Relaxed point defects in ZrSi2 (Cmcm)

Each is one defect in a periodic cell, named by the atoms that it adds and removes. Nearby atoms may have rearranged, and its site needn't be the most stable one. Unless it was free, the lattice is the bulk crystal's, which may come from another functional.

One Zr vacancy (Si36Zr17), relaxed in r2SCAN:
53
Lattice="-5.5304 -7.434 0 0 -14.868 0 0 0 10.9996" pbc="T T T"
Si -3.723 -18.671 0.917
Si -1.812 -15.556 0.917
Zr -3.689 -13.321 0.917
Si -1.808 -11.237 0.917
Si 0 -8.246 0.917
Si -3.718 -8.122 0.917
Zr -1.841 -5.887 0.917
Si 0 -3.72 0.917
Zr -3.694 -16.473 2.727
Si -1.706 -13.99 2.675
Si -3.69 -11.154 2.736
Si 0 -11.238 2.704
Zr -1.836 -9.039 2.727
Si 0 -6.71 2.749
Si -3.825 -6.556 2.675
Si -1.84 -3.72 2.736
Zr 0 -1.566 2.763
Si -1.856 -15.582 4.54
Si -3.674 -8.148 4.54
Si -3.688 -18.588 4.585
Zr -3.682 -13.312 4.571
Zr 0 -13.297 4.613
Si -1.843 -11.154 4.585
Si 0 -8.235 4.586
Zr -1.848 -5.878 4.571
Si 0 -3.718 4.568
Zr -3.672 -16.433 6.416
Si -1.854 -14.126 6.416
Si -3.685 -11.153 6.416
Si 0 -11.136 6.416
Zr -1.858 -8.999 6.416
Si -3.676 -6.692 6.416
Si 0 -6.666 6.416
Si -1.846 -3.719 6.416
Zr 0 -1.56 6.416
Si -3.688 -18.588 8.248
Zr 0 -13.297 8.22
Si -1.843 -11.154 8.248
Si 0 -8.235 8.247
Si -1.856 -15.582 8.292
Zr -3.682 -13.312 8.262
Si -3.674 -8.148 8.292
Zr -1.848 -5.878 8.262
Si 0 -3.718 8.265
Zr -3.694 -16.473 10.106
Si -3.69 -11.154 10.097
Si 0 -11.238 10.129
Zr -1.836 -9.039 10.106
Si 0 -6.71 10.084
Si -1.84 -3.72 10.097
Zr 0 -1.566 10.069
Si -1.706 -13.99 10.158
Si -3.825 -6.556 10.158

One Si vacancy (Si35Zr18), relaxed in r2SCAN:
53
Lattice="-5.5304 -7.434 0 0 -14.868 0 0 0 10.9996" pbc="T T T"
Si -3.706 -18.55 0.917
Si -1.887 -15.621 0.917
Zr -3.664 -13.279 0.917
Zr 0 -13.299 0.917
Si -1.824 -11.116 0.917
Si -3.643 -8.187 0.917
Zr -1.866 -5.845 0.917
Si 0 -3.718 0.917
Si 0 -6.932 2.556
Si -3.695 -11.142 2.748
Si 0 -11.122 2.738
Si -1.835 -3.708 2.748
Zr 0 -1.547 2.74
Zr -3.671 -16.428 2.782
Si -1.841 -14.087 2.759
Zr -1.86 -8.994 2.782
Si -3.689 -6.653 2.759
Si -3.682 -18.587 4.579
Si -1.843 -15.641 4.587
Zr -3.712 -13.31 4.564
Zr 0 -13.302 4.591
Si -1.849 -11.153 4.579
Si -3.687 -8.207 4.587
Si 0 -8.157 4.565
Zr -1.818 -5.876 4.564
Si 0 -3.718 4.573
Zr -3.7 -16.433 6.416
Si -1.863 -14.088 6.416
Si -3.688 -11.161 6.416
Si 0 -11.153 6.416
Zr -1.831 -8.999 6.416
Si -3.667 -6.654 6.416
Si 0 -6.662 6.416
Si -1.842 -3.727 6.416
Zr 0 -1.568 6.416
Si -1.843 -15.641 8.246
Zr 0 -13.302 8.241
Si -3.687 -8.207 8.246
Si -3.682 -18.587 8.254
Zr -3.712 -13.31 8.269
Si -1.849 -11.153 8.254
Si 0 -8.157 8.268
Zr -1.818 -5.876 8.269
Si 0 -3.718 8.26
Zr -3.671 -16.428 10.051
Si -1.841 -14.087 10.074
Si -3.695 -11.142 10.085
Si 0 -11.122 10.095
Zr -1.86 -8.994 10.051
Si -3.689 -6.653 10.074
Si -1.835 -3.708 10.085
Zr 0 -1.547 10.093
Si 0 -6.932 10.277
